Relaxed structures: amorphous SiO2/HfO2 with an oxide layer of 75% Mg and 25% U

Each slab has the added oxide between SiO2 below and HfO2 above. Learned potentials melted, quenched and relaxed it. DFT then relaxed only its middle, for up to 12 steps.

A slab (Hf24Mg6O108Si24U2), relaxed in r2SCAN:
164
Lattice="10.5 0 0 0 10.5 0 0 0 29" pbc="T T F"
O 7.487 4.775 5.489
O 4.785 4.361 5.599
O 6.222 2.207 5.762
O 9.976 4.324 5.923
O 2.153 3.563 5.959
Si 6.265 3.812 6.048
O 9.567 6.902 5.955
O 0.274 1.742 6.248
O 1.538 8.068 6.175
Si 8.825 5.439 6.252
O 9.984 9.557 6.344
O 6.051 10.086 6.322
O 8.296 1.01 6.415
Si 0.625 3.317 6.493
Si 3.409 4.463 6.482
O 2.889 5.972 6.503
O 4.306 8.141 6.579
Si 6.728 1.001 6.745
Si 10.488 8.053 6.693
Si 9.77 0.587 6.836
Si 2.859 7.511 6.943
Si 5.507 8.925 7.325
O 6.395 3.799 7.668
O 8.242 5.737 7.739
O 6.797 7.999 7.763
O 0.604 3.731 8.047
O 3.838 4.085 8.016
O 0.049 7.833 8.344
O 9.853 0.628 8.443
O 6.477 1.127 8.373
O 2.609 7.785 8.527
Si 7.15 6.618 8.556
O 4.895 9.647 8.643
Si 5.287 4.387 8.678
O 5.663 5.964 8.744
Si 1.272 8.231 9.288
O 1.421 9.812 9.476
Si 5.815 0.174 9.582
Si 0.481 0.601 9.596
O 1.5 1.849 9.55
Si 1.015 3.392 9.573
O 7.831 6.829 10.034
O 2.188 4.348 10.14
O 4.918 3.985 10.191
O 4.833 1.116 10.5
O 10.214 3.472 10.546
O 6.732 9.843 10.577
O 1.083 7.467 10.665
O 10.169 0.58 10.963
Si 3.538 4.267 11.036
O 7.022 4.872 11.54
Si 8.067 6.097 11.457
Mg 4.086 7.448 11.57
O 3.467 2.909 11.941
O 9.553 5.516 11.885
O 3.664 5.596 11.94
Si 4.675 1.766 11.975
Si 9.978 3.902 12.103
Si 1.299 8.028 12.187
O 2.753 8.713 12.179
Mg 7.09 9.077 12.301
O 6.07 2.507 12.408
Si 10.172 0.084 12.481
O 10.482 8.976 12.527
O 7.863 7.129 12.705
O 8.609 3.284 12.77
Si 7.032 3.748 12.761
O 8.624 0.434 12.88
O 5.356 8.117 12.867
O 0.818 3.683 12.97
O 4.069 0.825 13.118
O 1.207 6.758 13.121
O 0.904 0.784 13.266
Mg 3.903 9.465 13.634
Mg 9.852 6.566 13.675
Mg 2.615 5.596 13.846
O 6.463 4.632 14.025
U 2.103 2.22 14.183
Hf 6.147 6.72 14.181
O 7.351 9.36 14.311
Si 7.977 0.391 14.411
O 3.224 3.779 14.565
O 4.381 6.219 14.891
O 9.822 5.097 15.023
O 6.963 1.41 15.076
O 9.292 0.14 15.321
O 9.965 7.567 15.329
O 3.23 8.861 15.282
O 0.707 2.142 15.56
Mg 4.976 4.218 15.607
O 1.812 6.1 15.596
O 3.147 1.37 15.745
O 7.061 7.084 15.837
Hf 8.512 8.729 16.049
Hf 3.231 7.369 16.394
U 0.007 5.929 16.624
O 5.221 2.74 16.846
Hf 10.298 1.034 17.055
Hf 6.566 1.303 17.198
O 1.059 4.418 17.294
O 5.331 5.183 17.339
O 7.206 9.732 17.252
Si 3.263 1.069 17.373
O 8.532 1.909 17.381
O 9.86 9.598 17.421
O 8.53 4.832 17.513
O 1.826 0.236 17.604
O 4.676 0.27 17.651
O 4.619 7.784 17.721
O 8.791 7.425 17.756
O 1.582 7.567 17.77
Hf 6.995 6.219 17.927
O 3.131 2.357 18.375
O 0.051 2.232 18.726
Hf 5.039 3.739 18.759
O 6.676 2.454 18.913
Hf 8.633 3.406 18.938
Hf 1.447 9.175 18.934
Hf 5.17 9.136 19.005
Hf 8.387 9.076 19.024
Hf 1.521 3.627 19.106
O 6.771 7.737 19.226
O 3.283 4.672 19.49
O 6.786 4.888 19.48
O 10.28 4.693 19.565
O 3.262 9.721 19.558
O 6.817 10.28 19.576
O 10.236 9.905 19.662
O 1.525 3.585 21.17
O 5.028 3.582 21.169
O 8.522 3.584 21.167
O 1.53 8.835 21.174
O 5.023 8.833 21.168
O 8.524 8.833 21.171
O 1.525 0.863 21.366
O 5.023 0.861 21.367
O 8.525 0.86 21.365
O 1.526 6.113 21.365
O 5.026 6.11 21.362
O 8.526 6.112 21.365
Hf 3.275 4.998 21.651
Hf 6.774 4.998 21.651
Hf 10.275 5 21.652
Hf 3.274 10.248 21.656
Hf 6.773 10.248 21.653
Hf 10.275 10.25 21.655
Hf 1.525 2.336 22.755
Hf 5.024 2.336 22.755
Hf 8.524 2.336 22.752
Hf 1.527 7.584 22.757
Hf 5.026 7.585 22.753
Hf 8.525 7.585 22.756
O 3.276 3.631 23.127
O 6.775 3.632 23.129
O 10.272 3.632 23.126
O 3.278 8.88 23.133
O 6.772 8.882 23.127
O 10.274 8.881 23.13
O 3.273 1.189 23.181
O 6.775 1.19 23.177
O 10.274 1.191 23.18
O 3.277 6.437 23.177
O 6.776 6.439 23.177
O 10.276 6.439 23.179

A slab (Hf24Mg6O108Si24U2), relaxed in r2SCAN:
164
Lattice="10.5 0 0 0 10.5 0 0 0 29" pbc="T T F"
O 8.751 1.072 5.385
O 0.899 1.515 5.501
O 9.747 3.645 5.592
O 7.981 8.925 5.662
O 6.188 0.344 5.862
O 3.649 1.097 5.916
O 9.071 6.394 5.868
Si 9.928 2.061 5.972
Si 7.746 10.481 6.102
O 7.373 4.471 6.241
Si 8.949 4.845 6.373
Si 2.13 1.106 6.5
Si 8.864 7.868 6.543
O 10.311 8.581 6.622
Si 5.07 1.144 6.715
O 5.533 2.681 6.881
O 1.906 10.106 7.076
Si 6.373 3.944 7.391
O 9.815 1.931 7.601
O 2.064 2.247 7.633
O 8.029 0.079 7.707
O 5.334 5.141 7.732
Si 0.784 9.171 7.759
O 9.45 4.824 7.93
O 8.181 7.773 8.028
O 4.922 0.519 8.215
O 1.421 7.861 8.445
Si 9.256 0.728 8.54
O 7.304 3.575 8.685
O 10.433 10.126 8.772
O 3.167 4.187 8.882
Si 4.35 5.271 9.001
Si 2.384 2.801 9.096
O 3.718 6.763 9.08
Si 8.433 4.676 9.205
Si 7.385 7.556 9.429
O 7.547 5.966 9.643
Si 2.271 7.2 9.653
Si 4.733 0.951 9.787
O 5.842 7.965 9.831
O 3.273 1.713 9.89
O 8.952 1.243 10.029
O 1.126 3.274 10.001
O 1.295 5.997 10.139
O 5.934 1.761 10.374
O 5.045 5.001 10.435
O 8.296 8.435 10.426
O 9.45 4.502 10.452
Si 0.559 4.637 10.677
O 4.589 10.097 10.693
O 2.974 8.157 10.79
Si 4.615 8.514 10.843
Si 9.248 1.156 11.61
O 0.364 1.127 11.955
Si 4.72 4.85 12.002
Si 8.637 8.671 11.958
Mg 6.421 2.255 12.098
O 10.14 8.122 12.2
O 8.461 2.34 12.349
O 0.812 4.719 12.276
O 8.615 10.264 12.257
O 3.333 5.609 12.399
O 5.077 8.062 12.373
O 4.773 3.356 12.525
O 6.027 5.605 12.714
O 7.618 7.841 12.921
Si 1.915 5.449 13.228
Si 6.173 7.165 13.159
Si 1.107 0.806 13.358
O 1.399 9.658 13.543
Si 0.496 8.275 13.558
O 1.419 6.966 13.692
O 2.538 1.337 13.854
O 6.355 1.784 14.022
Mg 4.301 2.367 14.128
Mg 8.275 2.341 14.264
O 10.461 1.163 14.511
O 2.127 4.583 14.527
O 6.038 6.886 14.798
O 9.93 8.585 14.774
Mg 2.861 10.393 15.299
O 3.683 8.587 15.425
Mg 6.274 0.713 15.587
O 4.723 3.772 15.617
O 7.957 3.854 15.671
Hf 6.281 5.031 15.812
O 4.355 1.158 15.891
O 6.237 9.315 15.89
Hf 10.002 10.232 15.869
O 8.278 1.26 16.022
Mg 2.987 5.085 16.072
O 1.28 9.621 16.517
U 5.04 8.021 16.638
O 4.61 6.032 16.783
Hf 4.498 2.553 17.345
O 6.935 6.383 17.439
U 8.249 2.702 17.544
O 2.767 3.772 17.515
O 2.264 6.277 17.516
O 9.192 9.415 17.548
O 6.322 3.86 17.554
O 10.09 3.882 17.625
O 10.16 1.317 17.674
O 6.365 1.368 17.711
O 2.808 1.335 17.908
O 9.958 6.888 17.927
Hf 1.321 7.958 17.853
Hf 1.208 2.62 18.214
O 3.313 8.818 18.19
Hf 8.132 7.841 18.329
O 6.226 8.8 18.387
O 8.18 3.99 19.161
Hf 2.947 5.238 19.202
Hf 6.225 5.151 19.232
Hf 10.038 5.299 19.227
Hf 6.548 0.035 19.309
O 4.597 3.892 19.273
Hf 2.831 10.409 19.288
Hf 9.859 10.449 19.295
O 1.009 9.269 19.356
O 8.217 1.32 19.577
O 1.217 4.042 19.598
O 4.686 0.748 19.731
O 4.683 6.414 19.707
O 1.112 1.268 19.788
O 8.161 6.43 19.785
O 1.228 6.559 19.769
O 8.249 9.245 19.82
O 2.926 0.058 21.398
O 6.43 0.057 21.398
O 9.925 0.063 21.4
O 2.924 5.306 21.402
O 6.425 5.307 21.4
O 9.932 5.314 21.405
O 2.927 2.584 21.595
O 6.429 2.584 21.594
O 9.928 2.591 21.591
O 2.927 7.833 21.597
O 6.429 7.833 21.595
O 9.929 7.839 21.594
Hf 1.175 1.473 21.88
Hf 4.677 1.471 21.882
Hf 8.179 1.471 21.884
Hf 1.177 6.721 21.889
Hf 4.677 6.72 21.886
Hf 8.179 6.722 21.884
Hf 2.927 4.055 22.986
Hf 6.428 4.055 22.984
Hf 9.928 4.057 22.986
Hf 2.928 9.307 22.983
Hf 6.429 9.306 22.983
Hf 9.928 9.309 22.984
O 1.176 0.101 23.353
O 4.677 0.099 23.355
O 8.176 0.1 23.359
O 1.176 2.907 23.41
O 4.678 2.907 23.408
O 8.18 2.908 23.412
O 4.676 5.348 23.358
O 8.175 5.349 23.356
O 1.178 5.35 23.365
O 1.178 8.161 23.413
O 4.678 8.158 23.409
O 8.179 8.158 23.411

A slab (Hf24Mg6O108Si24U2), relaxed in r2SCAN:
164
Lattice="10.5 0 0 0 10.5 0 0 0 29" pbc="T T F"
O 8.5 3.417 5.056
O 6.526 1.433 5.574
Si 7.221 2.867 5.976
O 3.839 0.305 6.144
O 5.876 3.805 6.189
Si 9.366 3.855 6.446
Si 5.399 0.698 6.541
O 9.153 5.465 6.598
O 0.466 3.497 6.666
O 6.089 9.77 6.808
O 1.533 9.385 6.995
Si 2.679 0.043 7.292
O 8.234 2.994 7.328
O 3.312 3.668 7.289
O 7.688 7.738 7.386
O 1.906 1.447 7.524
Si 4.943 3.433 7.499
Si 1.785 3.06 7.591
O 5.182 1.82 7.731
Si 8.811 6.591 7.719
O 10.291 7.312 7.911
Si 6.584 8.789 7.976
Si 1.046 8.331 8.174
O 2.461 7.602 8.617
O 5.242 8.067 8.598
O 3.459 9.999 8.638
O 5.672 4.279 8.679
O 8.081 5.749 8.916
O 7.314 9.8 9.025
O 1.367 3.552 9.087
Si 3.756 8.474 9.17
O 0.505 9.265 9.388
Si 6.845 4.92 9.649
O 7.297 3.591 10.486
Si 6.811 10.076 10.596
Si 1.52 3.733 10.655
O 6.373 6.067 10.714
O 3.809 8.23 10.766
O 0.058 0.738 10.94
Si 0.829 9.79 10.884
O 5.2 10.31 10.854
O 2.137 5.158 11.062
O 7.446 0.989 11.177
O 2.383 10.224 11.244
O 7.252 8.647 11.251
O 2.144 2.397 11.386
O 0.031 3.428 11.417
Si 3.874 9.647 11.58
Si 6.968 2.495 11.659
Si 7.058 7.119 11.79
Si 0.625 1.88 11.909
O 0.282 8.722 11.92
O 5.462 2.39 12.241
O 8.48 6.511 12.324
Mg 9.515 4.788 12.533
Si 2.163 5.564 12.676
O 7.898 3.18 12.868
O 3.324 6.629 13.05
O 5.958 7.289 12.984
O 0.644 5.946 13.074
O 4.082 9.609 13.166
O 0.396 1.482 13.422
O 2.492 4.12 13.376
O 5.123 4.799 13.37
Hf 9.909 7.856 13.496
Hf 4.168 3.102 13.576
Si 4.824 6.35 13.65
O 8.47 9.112 13.864
O 3.296 1.334 14.392
O 9.659 3.995 14.433
Mg 9.84 0.009 14.536
Si 8.138 3.509 14.482
Si 3.986 10.326 14.643
O 0.538 8.985 14.743
Mg 1.453 2.061 14.974
O 7.193 4.718 15.089
O 5.514 0.066 15.182
Mg 0.589 5.189 15.222
O 9.695 6.67 15.208
O 7.714 2.222 15.342
O 5 6.62 15.268
Mg 7.062 9.137 15.307
O 1.901 6.547 15.637
O 4.523 3.335 15.711
O 3.136 9.445 15.668
O 1.852 3.739 15.905
O 0.066 1.237 16.038
Mg 5.884 1.784 16.151
O 8.477 10.257 16.165
Hf 1.652 8.237 16.305
O 7.519 7.351 16.404
Si 3.227 3.776 16.726
U 6.139 5.537 16.661
Si 9.12 7.041 16.67
U 8.908 1.347 17.139
O 10.032 8.207 17.4
O 3.734 5.159 17.459
O 9.285 5.659 17.543
O 6.852 1.159 17.706
O 6.497 3.801 17.663
O 3.067 2.779 17.968
O 2.481 7.656 18.213
O 9.637 2.859 18.34
O 6.301 9.056 18.377
O 6.117 6.193 18.454
O 3.003 0.166 18.81
O 9.671 0.279 18.829
Hf 3.064 5.723 19.338
Hf 6.392 0.285 19.495
Hf 9.75 5.553 19.489
Hf 9.78 8.706 19.572
Hf 3.012 1.882 19.687
Hf 6.374 3.449 19.739
O 0.4 7.083 19.705
O 8.341 7.145 19.709
Hf 2.921 8.91 19.691
O 5.089 1.85 19.82
Hf 6.334 7.796 19.811
O 1.264 4.762 20.042
O 4.262 7.167 19.995
O 7.693 1.841 20.063
Hf 9.798 1.912 20.112
O 4.539 4.471 20.161
O 8.105 4.483 20.264
O 1.06 9.512 20.295
O 7.921 9.609 20.316
O 4.822 9.657 20.334
O 1.178 1.776 20.367
O 2.844 3.172 21.88
O 6.341 3.176 21.882
O 9.847 3.18 21.878
O 2.846 8.424 21.871
O 6.346 8.428 21.875
O 9.845 8.43 21.879
O 2.847 0.451 22.073
O 6.348 0.455 22.068
O 9.847 0.456 22.065
O 2.845 5.698 22.067
O 6.347 5.703 22.07
O 9.844 5.707 22.076
Hf 1.092 4.588 22.362
Hf 4.595 4.583 22.361
Hf 8.096 4.59 22.363
Hf 1.096 9.838 22.357
Hf 4.597 9.837 22.357
Hf 8.097 9.839 22.358
Hf 2.846 1.921 23.464
Hf 6.347 1.921 23.463
Hf 9.847 1.923 23.46
Hf 2.847 7.171 23.454
Hf 6.347 7.174 23.458
Hf 9.846 7.177 23.464
O 1.092 3.215 23.836
O 4.592 3.216 23.84
O 8.098 3.215 23.833
O 1.098 8.467 23.83
O 4.595 8.466 23.829
O 8.095 8.468 23.831
O 1.095 0.773 23.886
O 4.599 0.774 23.885
O 8.097 0.773 23.886
O 1.098 6.026 23.887
O 4.596 6.025 23.881
O 8.094 6.027 23.892

A slab (Hf24Mg6O108Si24U2), relaxed in r2SCAN:
164
Lattice="10.5 0 0 0 10.5 0 0 0 29" pbc="T T F"
O 1.021 2.878 5.504
O 8.848 3.365 5.484
O 9.662 0.844 5.634
O 8.934 8.699 5.631
O 3.728 3.622 5.669
O 1.872 5.429 5.69
O 8.555 5.945 5.713
O 5.6 1.878 5.972
Si 10.038 2.383 6.023
O 6.349 4.383 5.965
Si 2.183 3.877 6.099
Si 7.954 4.515 6.23
O 3.03 7.819 6.318
Si 5.149 3.364 6.417
Si 9.135 7.288 6.432
Si 8.817 10.15 6.366
O 4.617 9.996 6.486
O 7.244 10.468 6.482
Si 1.817 6.752 6.646
O 0.26 7.228 6.61
Si 5.798 0.552 6.862
Si 4.233 8.568 7.152
O 5.679 7.827 7.348
O 10.024 2.492 7.651
O 2.139 3.711 7.72
O 8.171 4.303 7.845
O 8.223 7.359 7.791
O 9.385 9.998 7.867
O 4.959 3.397 8.045
O 2.187 6.271 8.157
O 5.723 0.973 8.444
Si 6.803 7.678 8.517
Si 9.48 3.697 8.593
O 0.044 4.913 8.696
O 3.749 8.803 8.667
O 1.15 9.013 8.664
Si 1.66 4.864 8.752
O 6.825 9.175 9.13
Si 10.202 9.527 9.148
Si 5.216 2.311 9.201
Si 2.449 8.747 9.59
O 6.764 6.702 9.824
O 0.148 0.578 9.864
O 8.966 3.019 10.004
O 3.909 1.866 10.072
O 6.362 2.867 10.16
O 2.14 4.861 10.292
O 9.822 8.896 10.542
O 7.708 0.615 10.552
O 2.278 7.5 10.565
Si 6.742 9.808 10.61
O 2.624 10.055 10.578
Si 7.727 2.245 10.79
O 5.251 10.311 11.038
Si 3.848 0.567 11.05
Si 2.174 6.103 11.373
Si 7.314 6.976 11.38
O 8.912 6.8 11.622
O 7.02 8.58 11.639
U 0.416 0.025 11.771
O 7.649 2.434 12.373
O 6.619 5.922 12.376
O 0.863 6.062 12.357
O 3.352 0.943 12.512
O 3.312 5.952 12.454
O 9.308 0.251 12.756
Si 9.789 6.191 12.84
O 0.906 9.134 12.937
O 9.254 4.72 13.085
Mg 4.978 5.671 13.307
O 1.053 1.389 13.595
O 5.482 3.644 13.662
Hf 7.522 4.089 13.738
Mg 7.778 0.949 13.931
Si 2.602 1.189 13.944
Mg 2.077 5.607 14.175
O 9.837 7.015 14.247
Mg 9.882 9.017 14.247
O 3.361 2.466 14.598
O 8.161 9.598 14.638
O 8.486 2.669 14.835
O 0.817 4.065 14.776
Si 4.44 3.654 14.903
O 3.83 5.122 14.867
O 2.978 0.022 15.012
O 6.151 0.393 15.139
O 6.972 5.289 15.197
O 6.066 8.165 15.632
Si 6.944 9.554 15.687
O 1.724 6.54 15.83
Mg 4.594 1.081 15.937
U 10.31 3.017 15.912
O 0.336 8.98 15.981
O 4.97 3.103 16.347
Hf 10.336 6.999 16.44
O 1.39 1.663 16.526
Hf 6.524 6.546 16.711
Hf 1.853 10.038 16.713
O 9.889 4.881 17.091
O 8.435 7.257 17.123
O 9.422 1.996 17.224
O 7.513 9.74 17.19
O 4.708 5.632 17.372
O 2.201 4.35 17.511
Hf 2.788 6.248 17.528
O 3.67 0.858 17.639
O 2.823 8.516 17.576
Hf 2.425 2.537 18.141
O 7.185 4.816 18.119
Hf 5.479 3.813 18.209
O 0.749 7.088 18.272
O 6.27 2.057 18.459
O 6.165 7.42 18.517
O 0.869 10.197 18.548
Hf 7.736 8.592 18.8
Hf 8.979 4.907 18.926
Hf 9.861 1.28 19.213
Hf 4.997 0.836 19.296
O 0.97 2.426 19.317
O 3.959 2.958 19.434
Mg 4.714 8.293 19.387
Hf 1.702 8.506 19.423
O 6.1 9.78 19.436
O 3.136 6.918 19.549
O 8.827 3.017 19.674
O 8.655 6.679 19.703
O 8.851 10.098 19.701
O 3.364 9.842 19.788
O 4.829 1.296 21.345
O 10.076 1.293 21.325
O 4.827 4.795 21.344
O 10.076 4.788 21.329
O 4.829 8.29 21.343
O 10.077 8.294 21.327
O 2.301 1.292 21.532
O 7.548 1.29 21.529
O 2.302 4.789 21.534
O 7.547 4.791 21.522
O 2.303 8.294 21.534
O 7.548 8.289 21.519
Hf 3.419 3.04 21.83
Hf 8.665 3.041 21.807
Hf 3.42 6.542 21.827
Hf 8.667 6.54 21.807
Hf 3.417 10.043 21.826
Hf 8.665 10.04 21.806
Hf 0.824 1.29 22.915
Hf 6.084 1.288 22.926
Hf 0.828 4.787 22.917
Hf 6.084 4.79 22.923
Hf 0.828 8.291 22.914
Hf 6.085 8.287 22.922
O 4.789 3.044 23.303
O 7.232 3.041 23.34
O 10.034 3.04 23.282
O 1.974 6.54 23.344
O 4.788 6.542 23.303
O 7.233 6.54 23.338
O 10.035 6.541 23.281
O 1.973 10.041 23.347
O 4.788 10.043 23.298
O 7.232 10.034 23.34
O 10.032 10.046 23.28
O 1.976 3.038 23.351

A slab (Hf24Mg6O108Si24U2), relaxed in r2SCAN:
164
Lattice="10.5 0 0 0 10.5 0 0 0 29" pbc="T T F"
O 0.058 4.29 5.361
O 0.013 8.662 5.353
O 8.322 10.027 5.432
O 9.067 2.102 5.47
O 1.52 6.485 5.604
O 8.272 7.332 5.627
O 2.605 4.09 5.726
O 2.578 8.879 5.693
O 6.614 1.457 5.751
O 8.034 4.657 5.823
Si 9.26 3.594 6.03
Si 9.034 8.709 6.003
Si 8.101 0.973 6.106
Si 1.323 4.971 6.101
Si 1.286 8.006 6.081
O 4.821 10.1 6.116
O 4.25 2.17 6.21
O 4.728 7.453 6.247
O 4.949 4.838 6.549
Si 3.943 8.838 6.543
Si 5.319 1.043 6.606
Si 3.852 3.66 6.638
Si 8.076 6.075 6.63
Si 5.199 6.271 7.253
O 6.773 6.34 7.514
O 9.481 3.463 7.647
O 9.126 8.83 7.627
O 8.233 0.871 7.729
O 1.112 4.947 7.729
O 9.29 6.03 7.712
O 1.049 8.034 7.694
O 3.565 8.89 8.122
O 5.707 0.946 8.196
O 3.523 3.583 8.198
Si 10.117 4.784 8.351
Si 10.39 8.672 8.63
O 4.507 6.543 8.7
O 0.296 10.231 8.74
Si 7.152 0.854 8.947
O 1.491 1.993 8.975
Si 3.996 7.943 9.356
Si 2.852 2.838 9.46
Si 0.723 0.835 9.781
O 10.107 4.933 9.922
O 7.22 10.065 9.916
O 7.497 2.084 9.994
O 10.139 8.031 10.073
O 2.198 4.048 10.343
O 2.695 7.991 10.302
O 5.196 8.461 10.316
O 3.738 1.884 10.36
O 9.96 1.456 10.612
O 7.684 7.696 10.819
Si 6.628 8.917 10.893
O 1.342 10.377 11.028
Si 8.585 2.157 11.199
Si 9.194 7.863 11.394
Si 9.889 4.907 11.496
Si 2.147 8.941 11.511
O 8.867 3.689 11.72
Si 2.051 3.767 11.922
Mg 3.185 1.144 12.029
O 9.47 6.378 12.079
O 1.568 2.297 12.329
O 0.811 4.82 12.339
O 3.361 9.708 12.266
O 1.243 8.035 12.407
Mg 10.266 0.331 12.484
O 8.393 1.29 12.541
O 9.242 9.044 12.494
O 6.427 9.26 12.479
O 3.482 4.182 12.556
Mg 4.716 8.754 13.141
O 5.947 3.199 13.491
Mg 0.681 6.547 13.459
Si 4.405 3.424 13.689
O 3.688 1.944 13.879
Mg 7.848 9.36 13.947
Mg 7.324 1.998 14.043
O 0.707 0.488 14.208
O 4.082 7.967 14.688
O 4.013 4.419 14.934
O 0.997 3.536 14.967
O 9.874 5.643 14.965
O 8.574 3.09 15.13
O 1.106 7.619 15.07
O 7.371 0.344 15.181
U 1.888 1.641 15.214
O 8.203 8.052 15.545
O 2.923 10.487 15.737
O 5.784 6.241 15.839
Hf 2.735 8.584 15.813
Si 4.519 5.304 16.133
U 9.926 3.884 16.189
Hf 9.96 7.274 16.158
O 0.274 1.817 16.746
O 2.918 2.495 16.699
O 3.284 5.911 17.044
Hf 7.208 0.337 17.15
Hf 6.886 7.312 17.058
O 8.201 4.966 17.232
O 6.055 9.1 17.236
O 5.804 1.828 17.286
O 5.089 4.319 17.331
O 0.364 5.75 17.389
O 0.69 8.412 17.429
O 8.313 2.08 17.694
O 3.327 8.422 17.789
Hf 6.968 3.484 17.95
O 9.007 10.216 17.997
O 8.762 7.301 18.115
Hf 1.921 6.947 18.19
Hf 4.061 2.289 18.3
O 10.254 3.578 18.547
O 5.717 6.814 18.679
Hf 10.049 1.512 18.753
O 3.725 0.53 18.994
Hf 4.46 5.28 19.138
Hf 9.514 5.428 19.106
Hf 9.956 8.871 19.117
Hf 4.838 9.323 19.056
O 6.457 0.004 19.326
O 2.965 3.702 19.443
O 5.542 3.41 19.456
O 0.759 10.32 19.47
O 7.911 4.112 19.651
O 0.469 7.111 19.671
O 2.955 6.45 19.844
O 8.766 1.245 20.446
O 0.72 1.876 20.646
O 3.627 9.234 20.723
O 0.371 4.941 20.784
O 8.687 6.104 20.877
O 8.859 8.935 20.932
O 5.27 5.319 20.993
O 6.174 8.693 21.074
Hf 1.778 3.487 21.238
Hf 7.204 0.039 21.341
Hf 2.063 0.142 21.274
Hf 6.762 3.8 21.259
O 6.067 1.878 21.414
Hf 1.669 6.749 21.496
O 1.212 8.718 21.61
O 3.09 2.038 21.765
Hf 7.341 7.222 22.021
Hf 9.761 1.723 22.184
O 2.706 4.944 22.245
O 8.395 3.219 22.306
Hf 9.55 5.031 22.401
Hf 4.549 8.858 22.477
Hf 9.934 9.002 22.643
O 7.272 5.294 22.708
O 3.253 7.272 22.703
O 8.584 0.18 22.85
O 0.582 0.274 22.795
Hf 4.676 1.629 22.847
O 0.357 3.412 22.827
Hf 4.56 5.532 22.808
O 0.133 6.691 22.887
O 3.354 10.421 23.007
O 5.868 10.439 22.967
O 5.638 7.244 23.241
O 5.007 3.579 23.322
O 8.4 7.98 23.414

A slab (Hf24Mg6O108Si24U2), relaxed in r2SCAN:
164
Lattice="10.5 0 0 0 10.5 0 0 0 28" pbc="T T F"
O 4.976 3.59 5.094
O 7.311 4.863 5.146
O 5.118 6.359 5.154
O 6.064 8.851 5.206
O 5.819 0.955 5.295
O 8.28 0.032 5.427
O 8.697 2.614 5.4
O 0.345 1.408 5.473
O 3.318 1.573 5.572
Si 5.746 4.946 5.61
Si 4.845 2.131 5.846
O 3.46 8.271 5.809
Si 6.719 10.214 5.831
O 9.864 5.05 5.903
Si 5.002 7.804 5.884
Si 9.296 1.217 5.976
Si 8.514 4.124 5.958
Si 1.825 1.175 6.15
O 1.703 10.051 6.156
O 1.164 7.209 6.361
Si 2.095 8.552 6.636
Si 0.31 5.913 6.935
O 5.679 4.941 7.243
O 1.847 2.175 7.438
O 5.481 2.404 7.356
O 7.958 3.794 7.454
O 5.318 7.782 7.484
O 6.62 9.999 7.468
O 9.252 0.925 7.606
O 1.253 4.799 7.668
Si 6.4 3.652 7.927
O 9.771 6.56 7.96
O 2.117 8.838 8.234
Si 1.799 3.466 8.417
Si 5.643 9.071 8.417
O 8.858 8.914 8.635
O 4.357 10.012 8.735
Si 9.035 0.008 8.922
O 3.324 3.8 9.003
Si 9.229 7.404 9.221
Si 3.104 9.235 9.437
O 6.032 3.61 9.505
O 0.022 0.282 9.559
O 0.883 3.278 9.759
O 6.111 8.46 9.837
O 4.835 5.869 9.889
O 7.907 0.438 9.992
Si 4.561 4.274 9.961
O 8.131 6.594 10.012
O 10.49 7.775 10.249
O 3.64 8.034 10.374
O 2.424 10.261 10.449
Si 5.083 7.297 10.603
Si 0.96 0.245 10.812
Mg 7.589 2.019 11.232
Si 0.386 2.987 11.287
Mg 7.199 9.492 11.267
O 9.364 2.661 11.477
O 4.332 3.824 11.492
O 1.203 1.573 11.703
Si 10.14 8.271 11.737
Mg 7.639 6.53 11.895
O 5.8 7.259 12.004
O 0.256 9.81 11.971
O 8.591 8.38 12.06
O 6.657 0.488 12.383
O 6.814 3.326 12.444
O 0.927 4.056 12.426
O 0.567 7.393 12.732
Si 5.281 3.503 12.799
O 4.728 2.079 13.423
O 8.447 5.858 13.475
Mg 0.73 0.409 13.591
Si 5.71 0.804 13.633
O 5.031 4.652 13.929
Si 0.981 3.745 14.021
Si 1.265 7.788 14.108
O 4.747 10.077 14.075
O 0.559 2.191 14.26
O 2.746 7.088 14.288
O 1.761 9.346 14.255
O 2.349 4.175 14.725
O 9.351 0.568 14.84
O 6.644 1.092 15.004
O 10.328 4.366 15.045
U 8.816 2.285 15.135
Hf 3.809 5.492 15.138
Hf 3.757 8.787 15.133
Hf 8.863 6.113 15.232
O 0.281 7.281 15.289
O 7.813 3.829 15.53
O 4.959 7.244 15.589
O 7.933 7.838 15.674
O 2.54 8.776 16.775
O 4.93 9.45 16.832
Hf 6.119 0.664 16.94
O 10.025 2.409 16.915
O 4.638 5.046 16.934
O 4.864 2.33 16.96
O 2.167 5.781 16.96
O 7.258 5.76 16.993
Hf 6.534 7.794 16.981
O 2.043 2.306 17.06
O 10.035 5.793 17.166
O 10.477 9.319 17.22
Hf 0.828 4.093 17.284
O 7.467 2.049 17.386
Hf 6.373 3.924 17.409
Hf 0.933 7.518 17.352
Mg 0.705 0.68 17.518
O 7.408 9.765 17.546
U 3.455 2.22 18.511
Hf 3.619 9.132 18.51
Hf 3.58 5.785 18.553
Hf 9.041 9.253 18.599
O 2.416 0.379 18.65
Mg 8.935 2.436 18.739
Hf 8.684 5.803 18.668
O 7.717 7.572 18.707
O 2.392 4.028 18.795
O 4.943 7.457 18.811
O 4.969 0.566 18.927
O 7.646 4.097 18.899
O 2.396 7.491 18.885
O 10.284 4.056 19.015
O 9.924 0.579 19.063
O 4.963 3.917 19.065
O 10.216 7.499 19.062
O 3.799 2.263 20.707
O 9.049 2.259 20.707
O 3.801 5.756 20.702
O 9.048 5.761 20.702
O 3.798 9.272 20.7
O 9.047 9.271 20.698
O 1.074 2.261 20.906
O 6.324 2.258 20.896
O 1.071 5.758 20.899
O 6.322 5.754 20.903
O 1.071 9.262 20.896
O 6.321 9.257 20.899
Hf 5.205 0.508 21.188
Hf 10.455 0.511 21.191
Hf 5.206 4.004 21.193
Hf 10.457 4.007 21.194
Hf 5.211 7.506 21.189
Hf 10.459 7.511 21.186
Hf 2.542 2.259 22.293
Hf 7.789 2.255 22.289
Hf 2.543 5.758 22.285
Hf 7.794 5.755 22.288
Hf 2.542 9.263 22.283
Hf 7.794 9.259 22.285
O 1.39 0.508 22.717
O 3.832 0.511 22.662
O 6.638 0.508 22.714
O 9.081 0.507 22.663
O 1.393 4.012 22.72
O 3.833 4.01 22.666
O 6.641 4.003 22.718
O 9.081 4.01 22.662
O 1.396 7.511 22.708
O 3.835 7.512 22.655
O 6.647 7.506 22.714
O 9.086 7.512 22.655
